Relaxed structures: monolayer α-In2Se3 (octahedral In down) on Ag(100)

The learned potential PET-MAD placed the sheet on the contact. DFT then relaxed the sheet and the contact's outer planes.

The sheet on a slab of the contact (Ag25In6Se9), relaxed in r2SCAN+rVV10:
40
Lattice="4.0278 0 0 -2.0139 10.4646 0 0 0 31.4469" pbc="T T F"
Ag 0 0 7.09
Ag 2.014 2.093 7.09
Ag 0 4.186 7.09
Ag 2.014 6.279 7.09
Ag 0 8.372 7.09
Ag 2.014 0 9.072
Ag 0 2.093 9.072
Ag 2.014 4.186 9.072
Ag 0 6.279 9.072
Ag 2.014 8.372 9.072
Ag 0 0 11.099
Ag 2.014 2.093 11.099
Ag 0 4.186 11.099
Ag 2.014 6.279 11.099
Ag 0 8.372 11.099
Ag 2.014 0 13.133
Ag 0 2.093 13.133
Ag 2.014 4.186 13.133
Ag 0 6.279 13.133
Ag 2.014 8.372 13.133
Ag 1.999 2.096 15.113
Ag -0.02 4.179 15.125
Ag 2.015 6.282 15.146
Ag 0.011 8.369 15.103
Ag -2.004 10.46 15.156
Se 3.117 1.433 17.514
Se 1.075 4.971 17.514
Se -0.977 8.442 17.577
In 1.093 2.634 18.95
In -0.909 6.116 18.995
In 1.006 9.607 19.016
Se 1.024 0.323 20.608
Se 3.094 3.789 20.583
Se 1.092 7.28 20.618
In 3.122 3.763 23.129
In 1.103 0.268 23.15
In 1.103 7.249 23.159
Se 3.115 1.441 24.365
Se 1.107 4.92 24.367
Se -0.911 8.412 24.384

The sheet on a slab of the contact (Ag30In6Se9), relaxed in r2SCAN+rVV10:
45
Lattice="4.0278 0 0 -2.0139 10.4646 0 0 0 33.5092" pbc="T T F"
Ag 2.014 0 7.117
Ag 0 2.093 7.117
Ag 2.014 4.186 7.117
Ag 0 6.279 7.117
Ag 2.014 8.372 7.117
Ag 0 0 9.106
Ag 2.014 2.093 9.106
Ag 0 4.186 9.106
Ag 2.014 6.279 9.106
Ag 0 8.372 9.106
Ag 2.014 0 11.135
Ag 0 2.093 11.135
Ag 2.014 4.186 11.135
Ag 0 6.279 11.135
Ag 2.014 8.372 11.135
Ag 0 0 13.156
Ag 2.014 2.093 13.156
Ag 0 4.186 13.156
Ag 2.014 6.279 13.156
Ag 0 8.372 13.156
Ag 2.014 0 15.187
Ag 0 2.093 15.187
Ag 2.014 4.186 15.187
Ag 0 6.279 15.187
Ag 2.014 8.372 15.187
Ag 2.016 2.099 17.214
Ag 0.017 4.186 17.162
Ag 2.025 6.273 17.215
Ag -0.019 8.377 17.177
Ag 1.991 10.456 17.178
Se 1.06 0.675 19.579
Se 3.017 4.138 19.626
Se 1.063 7.606 19.569
In -0.961 8.796 21.007
In 3.106 1.812 21.054
In 0.978 5.301 21.061
Se 1.046 9.943 22.64
Se 1.073 2.972 22.671
Se -1.02 6.475 22.657
In 1.009 3.021 25.214
In -0.999 6.508 25.201
In 1.016 10.002 25.187
Se 1.016 0.689 26.426
Se 3.025 4.184 26.437
Se 1.014 7.674 26.42
